Relaxed surfaces of RaPbF6 (Cmme)

Miller indices refer to the conventional cell with roughly a = 7.9 Å, b = 11.8 Å, c = 5.8 Å. A slab's termination, or an adsorbate's site, needn't be the most stable one. Unless it was free, the lattice is the bulk crystal's, which may come from another functional.

A (111) slab (36 F, 6 Pb and 6 Ra atoms), relaxed in r2SCAN with the first 18 atoms held:
48
Lattice="7.1442 0 0 2.8384 8.5703 0 0 0 28.5348" pbc="T T F"
F 7.595 2.501 12.13
F 5.442 6.83 12.182
F 4.541 1.74 12.771
F 2.388 6.069 12.823
F 6.55 0.319 13.461
Pb 3.915 7.316 13.532
F 2.14 0.533 13.787
Ra 2.496 3.283 13.831
F 7.131 4.863 13.839
F 4.397 5.146 14.106
F 5.586 6.979 15.07
Ra 4.649 0.272 15.345
F 2.852 7.262 15.337
F 5.005 3.021 15.389
Pb 6.068 4.809 15.643
F 7.739 3.236 15.714
F 2.603 1.815 16.405
F 7.595 6.056 16.352
F 5.114 3.384 7.864
F 2.356 2.529 8.714
F 7.152 7.062 8.737
F 2.5 5.219 8.954
Ra 5.07 8.432 9.307
Pb 3.913 3.742 9.42
F 6.986 1.206 9.552
F 4.981 5.602 9.654
F 4.265 1.533 10.058
Ra 7.582 5.366 10.672
F 5.627 3.412 10.835
F 2.866 3.821 11.257
F 7.917 7.994 11.346
Pb 6.049 1.255 11.37
F 3.503 8.292 11.52
F 7.027 0.811 17.027
F 4.538 4.993 17.134
Pb 1.046 2.389 17.665
F 5.262 7.625 17.692
F 6.652 3.911 17.798
Ra 2.644 6.732 17.89
F 4.848 0.312 18.313
F 2.265 3.965 18.406
F 2.416 1.357 19.093
Ra 4.665 2.955 19.277
F 7.125 2.05 19.467
Pb 6.181 7.92 19.518
F 7.588 6.403 19.684
F 4.563 6.745 20.182
F 4.1 0.607 20.992
